Relaxed crystal structures

CaRu3O12 (Cc), relaxed in r2SCAN:
{"group": "Cc", "cell": {"a": 16.07, "b": 9.587, "c": 9.737, "beta": 126.97}, "sites": [["Ca", "4a", 0, 0.2482, 0], ["Ru", "4a", 0.0336, 0.3817, 0.3998], ["Ru", "4a", 0.2384, 0.0436, 0.3416], ["Ru", "4a", 0.3392, 0.489, 0.0871], ["O", "4a", 0.0714, 0.4486, 0.9727], ["O", "4a", 0.0734, 0.339, 0.275], ["O", "4a", 0.0751, 0.2644, 0.5576], ["O", "4a", 0.1435, 0.1012, 0.1347], ["O", "4a", 0.2022, 0.0942, 0.4648], ["O", "4a", 0.2373, 0.4254, 0.8967], ["O", "4a", 0.2533, 0.1309, 0.8584], ["O", "4a", 0.2922, 0.4006, 0.6611], ["O", "4a", 0.3558, 0.1193, 0.4135], ["O", "4a", 0.4016, 0.1226, 0.772], ["O", "4a", 0.4066, 0.3517, 0.2281], ["O", "4a", 0.4241, 0.4185, 0.5682]]}

SrRu3O9 (C2/m), relaxed in r2SCAN:
{"group": "C2/m", "cell": {"a": 9.262, "b": 5.358, "c": 13.188, "beta": 89.89}, "sites": [["Sr", "4i", 0.0015, 0, 0.2502], ["Ru", "2a", 0, 0, 0], ["Ru", "2c", 0, 0, 0.5], ["Ru", "4i", 0.6677, 0, 0.1618], ["Ru", "4i", 0.3351, 0, 0.3376], ["O", "4i", 0.8254, 0, 0.0736], ["O", "4i", 0.5148, 0, 0.2614], ["O", "4i", 0.1565, 0, 0.4055], ["O", "8j", 0.0707, 0.2469, 0.0912], ["O", "8j", 0.7628, 0.2519, 0.2443], ["O", "8j", 0.4096, 0.2539, 0.4195]]}

Sr4Ru3O10 (Cmce), relaxed in r2SCAN:
{"group": "Cmce", "cell": {"a": 28.709, "b": 5.509, "c": 5.509}, "sites": [["Sr", "8d", 0.2961, 0, 0], ["Sr", "8d", 0.4303, 0, 0], ["Ru", "4a", 0, 0, 0], ["Ru", "8d", 0.1401, 0, 0], ["O", "8d", 0.0686, 0, 0], ["O", "8d", 0.2103, 0, 0], ["O", "8f", 0, 0.2031, 0.2969], ["O", "16g", 0.1389, 0.2145, 0.7146]]}
